Relaxed structures from a DFT study of a neutral P atom on Si's site in H-covered Si(110)

They can include metastable forms and reference structures, such as a clean host or a free molecule. Learned potentials proposed many of the starting structures, and made any amorphous part.

A slab (H24PSi107, net moment 0.9 μB), relaxed in r2SCAN+rVV10 with the first 24 atoms held:
132
Lattice="11.5311 0 0 0 10.8716 0 0 0 30" pbc="T T F"
H 0 0.499 6
H 3.844 0.499 6
H 7.687 0.499 6
H 1.922 3.578 6
H 5.766 3.578 6
H 9.609 3.578 6
H 0 5.934 6
H 3.844 5.934 6
H 7.687 5.934 6
H 1.922 9.014 6
H 5.766 9.014 6
H 9.609 9.014 6
Si 0 1.359 7.217
Si 3.844 1.359 7.217
Si 7.687 1.359 7.217
Si 1.922 2.718 7.217
Si 5.766 2.718 7.217
Si 9.609 2.718 7.217
Si 0 6.795 7.217
Si 3.844 6.795 7.217
Si 7.687 6.795 7.217
Si 1.922 8.154 7.217
Si 5.766 8.154 7.217
Si 9.609 8.154 7.217
Si 0 -0.001 9.13
Si 1.922 4.078 9.13
Si 5.765 4.079 9.129
Si 9.609 4.078 9.13
Si 0 5.435 9.13
Si 3.843 5.435 9.13
Si 7.688 5.435 9.13
Si 1.922 9.514 9.13
Si 5.765 9.514 9.13
Si 9.609 9.514 9.13
Si 3.843 10.87 9.129
Si 7.688 10.87 9.129
Si 0 1.36 11.048
Si 3.844 1.36 11.046
Si 7.687 1.36 11.046
Si 1.922 2.718 11.048
Si 5.765 2.718 11.046
Si 9.609 2.718 11.048
Si 0 6.795 11.048
Si 3.843 6.796 11.048
Si 7.688 6.796 11.048
Si 1.921 8.154 11.049
Si 5.765 8.154 11.048
Si 9.61 8.154 11.049
Si -0.001 0 12.968
Si 7.687 -0.001 12.966
Si 1.921 4.08 12.967
Si 5.765 4.081 12.963
Si 9.609 4.08 12.967
Si -0.001 5.435 12.968
Si 3.842 5.436 12.968
Si 7.688 5.436 12.968
Si 1.921 9.516 12.968
Si 5.765 9.515 12.967
Si 9.609 9.516 12.968
Si 3.843 10.87 12.965
Si -0.001 1.361 14.887
Si 3.841 1.362 14.881
Si 7.688 1.362 14.882
Si 1.92 2.722 14.887
Si 5.764 2.72 14.88
Si 9.609 2.722 14.887
Si 3.841 6.798 14.887
Si 7.688 6.798 14.887
Si 11.53 6.796 14.887
Si 1.92 8.157 14.889
Si 5.764 8.156 14.887
Si 9.609 8.157 14.889
Si 11.529 0.002 16.806
Si 1.918 4.086 16.803
Si 5.763 4.094 16.791
Si 9.61 4.086 16.803
Si 3.838 5.438 16.806
Si 7.689 5.438 16.806
Si 11.529 5.441 16.811
Si 1.918 9.521 16.805
Si 5.764 9.52 16.804
Si 9.609 9.521 16.805
Si 3.84 10.869 16.795
Si 7.687 10.869 16.795
Si 3.835 1.361 18.709
Si 7.691 1.361 18.709
Si 11.528 1.363 18.727
Si 1.915 2.728 18.724
Si 5.763 2.708 18.687
Si 9.61 2.728 18.724
Si 3.839 6.8 18.724
Si 7.686 6.8 18.724
Si 11.528 6.808 18.727
Si 1.918 8.171 18.733
Si 5.763 8.155 18.721
Si 9.607 8.171 18.733
Si 5.762 4.145 20.539
Si 1.908 4.096 20.637
Si 9.615 4.096 20.637
Si 11.527 5.461 20.65
Si 5.762 9.503 20.643
Si 3.849 10.86 20.615
Si 7.674 10.86 20.615
Si 11.527 0.016 20.653
Si 3.82 5.456 20.656
Si 7.703 5.457 20.655
Si 1.912 9.524 20.662
Si 9.611 9.524 20.662
P 5.761 2.691 22.337
Si 3.842 1.39 22.491
Si 7.68 1.391 22.49
Si 11.527 1.379 22.568
Si 1.921 2.75 22.559
Si 9.601 2.75 22.559
Si 3.84 6.811 22.572
Si 7.682 6.811 22.572
Si 11.527 6.815 22.571
Si 1.919 8.158 22.574
Si 5.761 8.154 22.566
Si 9.603 8.158 22.573
H 5.76 3.498 23.502
H 11.527 0.527 23.796
H 4.083 0.658 23.769
H 7.437 0.66 23.769
H 1.968 3.594 23.793
H 9.554 3.594 23.793
H 3.847 5.934 23.786
H 7.674 5.934 23.786
H 11.527 5.94 23.784
H 1.93 9.027 23.792
H 5.761 9.029 23.78
H 9.592 9.027 23.792

A slab (H24PSi107, net moment 1 μB), relaxed in r2SCAN+rVV10 with the first 24 atoms held:
132
Lattice="11.5311 0 0 0 10.8716 0 0 0 30" pbc="T T F"
H 0 0.499 6
H 3.844 0.499 6
H 7.687 0.499 6
H 1.922 3.578 6
H 5.766 3.578 6
H 9.609 3.578 6
H 0 5.934 6
H 3.844 5.934 6
H 7.687 5.934 6
H 1.922 9.014 6
H 5.766 9.014 6
H 9.609 9.014 6
Si 0 1.359 7.217
Si 3.844 1.359 7.217
Si 7.687 1.359 7.217
Si 1.922 2.718 7.217
Si 5.766 2.718 7.217
Si 9.609 2.718 7.217
Si 0 6.795 7.217
Si 3.844 6.795 7.217
Si 7.687 6.795 7.217
Si 1.922 8.154 7.217
Si 5.766 8.154 7.217
Si 9.609 8.154 7.217
Si 1.922 4.078 9.13
Si 5.766 4.077 9.131
Si 9.61 4.078 9.13
Si 0 5.435 9.13
Si 3.844 5.434 9.129
Si 7.687 5.434 9.129
Si 1.922 9.514 9.13
Si 5.766 9.513 9.13
Si 9.61 9.513 9.13
Si 0 10.87 9.13
Si 3.844 10.87 9.13
Si 7.688 10.87 9.13
Si 0.001 1.359 11.048
Si 3.844 1.359 11.049
Si 7.688 1.359 11.049
Si 1.922 2.716 11.047
Si 5.766 2.715 11.05
Si 9.61 2.716 11.047
Si 0.001 6.795 11.048
Si 3.844 6.795 11.046
Si 7.688 6.795 11.047
Si 1.923 8.152 11.048
Si 5.766 8.151 11.047
Si 9.61 8.152 11.048
Si 1.922 4.073 12.967
Si 5.767 4.076 12.97
Si 9.612 4.073 12.967
Si 0.001 5.434 12.967
Si 3.844 5.432 12.963
Si 7.691 5.432 12.963
Si 1.923 9.51 12.969
Si 5.767 9.51 12.967
Si 9.611 9.51 12.969
Si 0.002 10.869 12.967
Si 3.845 10.868 12.967
Si 7.689 10.868 12.967
Si 0.003 1.349 14.892
Si 3.845 1.356 14.887
Si 7.692 1.355 14.887
Si 1.923 2.707 14.883
Si 5.769 2.704 14.888
Si 9.615 2.707 14.883
Si 0.003 6.793 14.887
Si 3.845 6.793 14.879
Si 7.692 6.793 14.88
Si 1.925 8.147 14.886
Si 5.769 8.145 14.886
Si 9.612 8.147 14.887
Si 1.924 4.062 16.803
Si 5.771 4.082 16.795
Si 9.618 4.062 16.803
Si 0.006 5.426 16.801
Si 3.845 5.429 16.792
Si 7.698 5.428 16.792
Si 1.933 9.497 16.813
Si 5.771 9.506 16.804
Si 9.609 9.498 16.814
Si 0.006 10.851 16.806
Si 3.854 10.869 16.805
Si 7.687 10.87 16.806
Si 0.009 1.327 18.729
Si 3.843 1.344 18.737
Si 7.705 1.345 18.738
Si 1.922 2.69 18.716
Si 5.773 2.683 18.683
Si 9.627 2.691 18.717
Si 0.009 6.781 18.722
Si 3.862 6.784 18.706
Si 7.687 6.784 18.707
Si 1.932 8.132 18.734
Si 5.774 8.144 18.721
Si 9.617 8.131 18.735
Si 1.932 4.038 20.636
Si 9.622 4.038 20.636
P 5.778 4.082 20.556
Si 0.012 5.425 20.638
Si 3.85 5.42 20.616
Si 7.706 5.421 20.619
Si 3.855 10.851 20.649
Si 7.699 10.851 20.65
Si 1.936 9.483 20.658
Si 5.777 9.492 20.651
Si 9.618 9.483 20.658
Si 0.012 10.843 20.655
Si 5.779 2.766 22.432
Si 3.869 1.403 22.514
Si 7.689 1.403 22.515
Si 0.013 1.338 22.567
Si 1.923 2.699 22.562
Si 9.634 2.699 22.562
Si 0.013 6.764 22.565
Si 3.88 6.751 22.552
Si 7.679 6.753 22.554
Si 1.947 8.092 22.551
Si 5.779 8.119 22.559
Si 9.612 8.093 22.552
H 5.78 3.778 23.529
H 0.014 0.476 23.789
H 4.017 0.606 23.771
H 7.542 0.606 23.772
H 1.937 3.58 23.77
H 9.622 3.58 23.77
H 0.014 5.882 23.772
H 3.877 5.865 23.757
H 7.681 5.867 23.759
H 1.991 8.945 23.78
H 9.571 8.947 23.781
H 5.778 8.976 23.784

A slab (H24PSi107, net moment 1 μB), relaxed in r2SCAN+rVV10 with the first 24 atoms held:
132
Lattice="11.5311 0 0 0 10.8716 0 0 0 30" pbc="T T F"
H 0 0.499 6
H 3.844 0.499 6
H 7.687 0.499 6
H 1.922 3.578 6
H 5.766 3.578 6
H 9.609 3.578 6
H 0 5.934 6
H 3.844 5.934 6
H 7.687 5.934 6
H 1.922 9.014 6
H 5.766 9.014 6
H 9.609 9.014 6
Si 0 1.359 7.217
Si 3.844 1.359 7.217
Si 7.687 1.359 7.217
Si 1.922 2.718 7.217
Si 5.766 2.718 7.217
Si 9.609 2.718 7.217
Si 0 6.795 7.217
Si 3.844 6.795 7.217
Si 7.687 6.795 7.217
Si 1.922 8.154 7.217
Si 5.766 8.154 7.217
Si 9.609 8.154 7.217
Si 3.844 -0.001 9.129
Si 7.687 -0.001 9.129
Si 1.922 4.078 9.129
Si 5.765 4.077 9.133
Si 9.609 4.078 9.129
Si 0 5.434 9.129
Si 3.844 5.434 9.129
Si 7.687 5.434 9.129
Si 1.922 9.514 9.13
Si 5.766 9.515 9.129
Si 9.609 9.514 9.13
Si 0 10.87 9.129
Si 0 1.358 11.047
Si 3.843 1.361 11.046
Si 7.688 1.361 11.046
Si 1.92 2.718 11.047
Si 9.611 2.718 11.047
Si 0 6.796 11.046
Si 3.844 6.796 11.046
Si 7.687 6.796 11.046
Si 1.922 8.154 11.047
Si 5.765 8.154 11.045
Si 9.609 8.154 11.047
Si 5.765 2.717 11.055
Si 1.919 4.084 12.963
Si 5.765 4.085 12.979
Si 9.611 4.084 12.963
Si 0 5.443 12.97
Si 3.842 5.436 12.965
Si 7.688 5.436 12.965
Si 1.923 9.514 12.967
Si 5.765 9.514 12.965
Si 9.608 9.514 12.967
Si 0 10.868 12.966
Si 3.843 10.869 12.962
Si 7.688 10.869 12.962
Si -0.001 1.364 14.88
Si 3.84 1.36 14.877
Si 7.69 1.36 14.877
Si 1.919 2.725 14.881
Si 5.765 2.708 14.892
Si 9.611 2.725 14.881
Si -0.001 6.808 14.888
Si 3.849 6.788 14.886
Si 7.681 6.788 14.886
Si 1.928 8.162 14.893
Si 5.765 8.153 14.883
Si 9.602 8.162 14.893
Si -0.001 0.009 16.799
Si 3.857 0.009 16.795
Si 7.672 0.009 16.795
Si 1.914 4.088 16.798
Si 5.765 4.093 16.795
Si 9.616 4.088 16.798
Si -0.001 5.449 16.802
Si 3.835 5.434 16.813
Si 7.694 5.434 16.813
Si 1.923 9.535 16.808
Si 5.764 9.516 16.798
Si 9.606 9.535 16.808
Si 3.842 1.358 18.721
Si 7.686 1.359 18.721
Si 11.53 1.356 18.722
Si 1.922 2.74 18.72
P 5.764 2.719 18.701
Si 9.606 2.741 18.721
Si 3.837 6.808 18.715
Si 7.691 6.808 18.715
Si 11.53 6.808 18.721
Si 1.919 8.172 18.72
Si 5.764 8.162 18.722
Si 9.609 8.172 18.72
Si 3.857 0.01 20.649
Si 7.67 0.01 20.649
Si 11.529 0.01 20.648
Si 1.912 4.085 20.642
Si 5.764 4.074 20.59
Si 9.616 4.085 20.642
Si 3.836 5.427 20.608
Si 7.691 5.427 20.608
Si 11.529 5.452 20.641
Si 1.925 9.531 20.634
Si 5.764 9.51 20.649
Si 9.603 9.532 20.634
Si 5.763 2.704 22.5
Si 3.851 6.779 22.532
Si 7.676 6.779 22.532
Si 11.529 6.822 22.547
Si 1.937 8.144 22.534
Si 5.764 8.13 22.55
Si 9.59 8.145 22.534
Si 3.837 1.378 22.553
Si 7.69 1.378 22.553
Si 11.529 1.376 22.559
Si 1.917 2.723 22.555
Si 9.61 2.723 22.555
H 5.763 3.667 23.644
H 3.837 5.909 23.747
H 7.69 5.909 23.748
H 3.857 0.511 23.771
H 7.67 0.512 23.771
H 11.529 0.506 23.774
H 1.927 3.595 23.769
H 9.601 3.595 23.769
H 11.529 5.959 23.767
H 1.969 8.998 23.762
H 5.764 8.986 23.775
H 9.558 8.998 23.761

A slab (H24PSi107, net moment 1 μB), relaxed in r2SCAN+rVV10 with the first 24 atoms held:
132
Lattice="11.5311 0 0 0 10.8716 0 0 0 30" pbc="T T F"
H 0 0.499 6
H 3.844 0.499 6
H 7.687 0.499 6
H 1.922 3.578 6
H 5.766 3.578 6
H 9.609 3.578 6
H 0 5.934 6
H 3.844 5.934 6
H 7.687 5.934 6
H 1.922 9.014 6
H 5.766 9.014 6
H 9.609 9.014 6
Si 0 1.359 7.217
Si 3.844 1.359 7.217
Si 7.687 1.359 7.217
Si 1.922 2.718 7.217
Si 5.766 2.718 7.217
Si 9.609 2.718 7.217
Si 0 6.795 7.217
Si 3.844 6.795 7.217
Si 7.687 6.795 7.217
Si 1.922 8.154 7.217
Si 5.766 8.154 7.217
Si 9.609 8.154 7.217
Si 1.92 4.077 9.13
Si 5.765 4.076 9.136
Si 9.611 4.077 9.13
Si 0 5.436 9.13
Si 3.843 5.433 9.128
Si 7.688 5.433 9.128
Si 1.922 9.514 9.13
Si 5.765 9.514 9.128
Si 9.609 9.514 9.13
Si 0 10.869 9.128
Si 3.844 10.87 9.129
Si 7.687 10.87 9.129
Si 0 1.351 11.05
Si 3.842 1.358 11.047
Si 7.688 1.358 11.047
Si 1.919 2.711 11.044
Si 9.611 2.711 11.044
Si 0 6.798 11.047
Si 3.843 6.797 11.042
Si 7.687 6.797 11.042
Si 1.923 8.154 11.047
Si 5.765 8.152 11.045
Si 9.607 8.154 11.047
Si 5.765 2.71 11.06
Si 3.849 0.005 12.968
Si 7.679 0.005 12.968
Si 1.919 4.069 12.962
Si 5.764 4.085 12.976
Si 9.61 4.069 12.962
Si 3.839 5.433 12.956
Si 7.69 5.433 12.956
Si 11.53 5.43 12.96
Si 1.929 9.504 12.974
Si 5.765 9.512 12.964
Si 9.601 9.504 12.974
Si -0.001 10.856 12.967
Si 11.529 1.343 14.882
Si 3.835 1.359 14.898
Si 7.692 1.358 14.898
Si 1.913 2.703 14.878
Si 5.763 2.704 14.884
Si 9.614 2.703 14.878
Si 3.856 6.781 14.876
Si 7.671 6.782 14.875
Si 11.529 6.782 14.881
Si 1.923 8.128 14.889
Si 5.763 8.147 14.878
Si 9.604 8.129 14.888
Si 1.922 4.047 16.802
Si 9.602 4.047 16.802
P 5.762 4.066 16.796
Si 3.841 5.429 16.799
Si 7.683 5.429 16.798
Si 11.528 5.429 16.802
Si 1.917 9.492 16.799
Si 5.762 9.501 16.801
Si 9.607 9.492 16.799
Si 3.835 10.856 16.799
Si 7.689 10.856 16.799
Si 11.528 10.855 16.799
Si 11.526 1.339 18.72
Si 3.832 1.354 18.701
Si 7.689 1.355 18.701
Si 1.91 2.702 18.725
Si 5.76 2.703 18.701
Si 9.612 2.702 18.725
Si 3.853 6.778 18.726
Si 7.669 6.778 18.726
Si 11.526 6.778 18.724
Si 1.92 8.127 18.709
Si 5.761 8.145 18.724
Si 9.602 8.127 18.709
Si 3.846 -0.001 20.629
Si 7.675 0 20.629
Si 1.914 4.062 20.643
Si 5.76 4.082 20.607
Si 9.607 4.063 20.643
Si 3.833 5.427 20.644
Si 7.687 5.427 20.644
Si 11.526 5.425 20.645
Si 1.926 9.498 20.625
Si 5.76 9.506 20.639
Si 9.594 9.499 20.624
Si 11.526 10.848 20.631
Si 11.525 1.342 22.544
Si 3.84 1.36 22.541
Si 7.68 1.361 22.541
Si 5.76 2.701 22.511
Si 11.525 6.803 22.548
Si 1.92 8.142 22.544
Si 9.599 8.142 22.543
Si 1.912 2.692 22.551
Si 9.608 2.692 22.551
Si 3.839 6.796 22.553
Si 7.681 6.796 22.553
Si 5.76 8.139 22.551
H 5.76 3.613 23.698
H 3.861 0.485 23.752
H 7.659 0.485 23.752
H 11.525 0.47 23.758
H 1.907 3.564 23.765
H 9.613 3.564 23.766
H 3.839 5.92 23.764
H 7.681 5.92 23.764
H 11.525 5.935 23.766
H 1.922 9.022 23.753
H 5.76 9.012 23.765
H 9.597 9.021 23.753

A slab (H24PSi107, net moment 1 μB), relaxed in r2SCAN+rVV10 with the first 24 atoms held:
132
Lattice="11.5311 0 0 0 10.8716 0 0 0 30" pbc="T T F"
H 0 0.499 6
H 3.844 0.499 6
H 7.687 0.499 6
H 1.922 3.578 6
H 5.766 3.578 6
H 9.609 3.578 6
H 0 5.934 6
H 3.844 5.934 6
H 7.687 5.934 6
H 1.922 9.014 6
H 5.766 9.014 6
H 9.609 9.014 6
Si 0 1.359 7.217
Si 3.844 1.359 7.217
Si 7.687 1.359 7.217
Si 1.922 2.718 7.217
Si 5.766 2.718 7.217
Si 9.609 2.718 7.217
Si 0 6.795 7.217
Si 3.844 6.795 7.217
Si 7.687 6.795 7.217
Si 1.922 8.154 7.217
Si 5.766 8.154 7.217
Si 9.609 8.154 7.217
Si 3.85 0.007 9.132
Si 7.68 0.007 9.132
Si 1.919 4.075 9.128
Si 5.765 4.087 9.135
Si 9.611 4.075 9.128
Si 0 5.433 9.126
Si 3.84 5.433 9.125
Si 7.69 5.433 9.125
Si 1.928 9.509 9.134
Si 5.765 9.516 9.127
Si 9.602 9.51 9.134
Si 0 10.863 9.128
Si -0.001 1.349 11.043
Si 1.915 2.71 11.041
Si 5.765 2.709 11.046
Si 9.615 2.71 11.041
Si -0.001 6.791 11.041
Si 3.858 6.789 11.038
Si 7.672 6.79 11.038
Si 5.765 8.157 11.042
Si 3.836 1.363 11.058
Si 7.693 1.363 11.058
Si 1.925 8.139 11.051
Si 9.605 8.139 11.05
Si 1.925 4.059 12.962
P 5.764 4.077 12.956
Si 9.604 4.059 12.962
Si 3.844 5.441 12.965
Si 7.686 5.442 12.965
Si 11.53 5.442 12.961
Si 1.92 9.504 12.961
Si 5.764 9.513 12.963
Si 9.608 9.504 12.961
Si 3.838 10.868 12.963
Si 7.69 10.868 12.963
Si 11.53 10.866 12.963
Si 3.835 1.373 14.862
Si 7.691 1.373 14.862
Si 11.529 1.356 14.88
Si 1.913 2.717 14.886
Si 5.763 2.72 14.871
Si 9.614 2.717 14.885
Si 3.856 6.794 14.887
Si 7.671 6.794 14.887
Si 11.529 6.795 14.881
Si 1.923 8.142 14.873
Si 9.604 8.142 14.873
Si 5.764 8.16 14.886
Si 3.848 0.02 16.792
Si 7.678 0.02 16.793
Si 11.529 0 16.796
Si 1.917 4.083 16.801
Si 5.763 4.101 16.779
Si 9.609 4.083 16.801
Si 3.837 5.447 16.806
Si 7.689 5.447 16.806
Si 11.529 5.444 16.803
Si 1.927 9.519 16.786
Si 5.763 9.526 16.799
Si 9.599 9.519 16.786
Si 3.84 1.373 18.713
Si 7.686 1.373 18.714
Si 11.528 1.365 18.714
Si 1.917 2.726 18.72
Si 5.763 2.725 18.695
Si 9.609 2.726 18.72
Si 3.84 6.813 18.72
Si 7.685 6.812 18.72
Si 11.528 6.814 18.715
Si 1.921 8.171 18.714
Si 5.763 8.168 18.719
Si 9.605 8.171 18.714
Si 3.842 0.015 20.634
Si 7.684 0.015 20.635
Si 11.528 0.014 20.638
Si 1.917 4.092 20.635
Si 5.763 4.094 20.615
Si 9.608 4.092 20.635
Si 3.84 5.45 20.635
Si 7.685 5.45 20.635
Si 11.528 5.454 20.634
Si 1.92 9.529 20.634
Si 5.763 9.528 20.638
Si 9.606 9.528 20.634
Si 3.841 1.386 22.542
Si 7.684 1.386 22.542
Si 11.528 1.384 22.547
Si 1.918 2.727 22.546
Si 5.763 2.729 22.529
Si 9.607 2.727 22.547
Si 3.842 6.817 22.546
Si 7.684 6.816 22.546
Si 11.528 6.82 22.546
Si 1.92 8.16 22.545
Si 5.763 8.159 22.548
Si 9.605 8.16 22.545
H 5.762 3.615 23.733
H 3.848 0.513 23.755
H 7.677 0.513 23.756
H 11.528 0.51 23.76
H 1.92 3.6 23.76
H 9.605 3.6 23.76
H 3.841 5.943 23.759
H 7.685 5.942 23.759
H 11.528 5.946 23.759
H 1.922 9.035 23.757
H 5.763 9.032 23.762
H 9.603 9.035 23.757

A slab (H23PSi107), relaxed in r2SCAN+rVV10 with the first 24 atoms held:
131
Lattice="11.5311 0 0 0 10.8716 0 0 0 30" pbc="T T F"
H 0 0.499 6
H 3.844 0.499 6
H 7.687 0.499 6
H 1.922 3.578 6
H 5.766 3.578 6
H 9.609 3.578 6
H 0 5.934 6
H 3.844 5.934 6
H 7.687 5.934 6
H 1.922 9.014 6
H 5.766 9.014 6
H 9.609 9.014 6
Si 0 1.359 7.217
Si 3.844 1.359 7.217
Si 7.687 1.359 7.217
Si 1.922 2.718 7.217
Si 5.766 2.718 7.217
Si 9.609 2.718 7.217
Si 0 6.795 7.217
Si 3.844 6.795 7.217
Si 7.687 6.795 7.217
Si 1.922 8.154 7.217
Si 5.766 8.154 7.217
Si 9.609 8.154 7.217
Si 0 -0.001 9.13
Si 3.844 -0.001 9.129
Si 7.688 -0.001 9.129
Si 1.922 4.078 9.13
Si 5.766 4.078 9.13
Si 9.609 4.078 9.13
Si 0 5.435 9.13
Si 3.844 5.435 9.13
Si 7.688 5.435 9.13
Si 1.922 9.513 9.131
Si 5.766 9.513 9.13
Si 9.609 9.513 9.131
Si 0 1.359 11.05
Si 3.844 1.359 11.047
Si 7.688 1.359 11.047
Si 1.922 2.718 11.049
Si 5.766 2.718 11.048
Si 9.61 2.718 11.049
Si 0 6.795 11.05
Si 3.843 6.795 11.05
Si 5.766 8.153 11.049
Si 7.688 6.795 11.05
Si 1.922 8.154 11.05
Si 9.609 8.154 11.05
Si 0 0.001 12.972
Si 3.843 0.001 12.968
Si 7.688 0.001 12.968
Si 1.921 4.076 12.971
Si 5.766 4.077 12.969
Si 9.61 4.075 12.971
Si 0 5.436 12.971
Si 3.843 5.435 12.971
Si 7.688 5.435 12.971
Si 1.922 9.513 12.972
Si 5.766 9.513 12.97
Si 9.609 9.513 12.972
Si 0 1.356 14.897
Si 3.843 1.36 14.889
Si 7.688 1.36 14.889
Si 1.92 2.719 14.895
Si 5.765 2.719 14.891
Si 9.611 2.719 14.895
Si 0 6.794 14.893
Si 3.843 6.795 14.893
Si 7.688 6.795 14.893
Si 1.921 8.154 14.894
Si 5.766 8.153 14.89
Si 9.61 8.154 14.894
Si 1.919 4.079 16.816
Si 5.765 4.081 16.81
Si 9.612 4.079 16.816
Si 0 5.444 16.821
Si 3.842 5.437 16.815
Si 7.689 5.437 16.815
Si 1.924 9.508 16.82
Si 5.765 9.511 16.811
Si 9.607 9.508 16.82
Si 0 10.867 16.821
Si 3.842 10.869 16.806
Si 7.688 10.869 16.806
Si 0 1.361 18.739
Si 3.844 1.357 18.722
Si 7.687 1.357 18.722
Si 1.922 2.72 18.736
Si 5.765 2.713 18.723
Si 9.609 2.72 18.736
Si 0 6.808 18.745
Si 3.849 6.786 18.744
Si 7.682 6.785 18.744
Si 5.765 8.149 18.731
Si 1.931 8.159 18.752
Si 9.6 8.159 18.752
Si 5.766 9.507 20.648
Si 0 0.008 20.664
Si 3.862 0.015 20.651
Si 7.669 0.015 20.651
Si 5.765 4.031 20.667
Si 1.92 4.083 20.655
Si 9.611 4.083 20.655
Si 0 5.444 20.66
Si 3.855 5.421 20.667
Si 7.675 5.421 20.668
Si 1.93 9.53 20.672
Si 9.601 9.531 20.672
Si 3.961 1.463 22.502
Si 7.569 1.463 22.502
Si 0 1.379 22.573
Si 1.954 2.72 22.566
Si 9.577 2.72 22.567
P 5.765 2.864 22.619
Si 0 6.813 22.57
Si 3.848 6.798 22.573
Si 7.683 6.798 22.573
Si 1.929 8.148 22.572
Si 5.766 8.146 22.565
Si 9.602 8.148 22.572
H 4.07 0.646 23.748
H 7.461 0.646 23.748
H 0 0.503 23.784
H 1.956 3.598 23.776
H 9.576 3.598 23.776
H 0 5.939 23.784
H 3.846 5.937 23.794
H 7.685 5.937 23.795
H 1.937 9.013 23.792
H 5.765 9.024 23.775
H 9.594 9.013 23.791
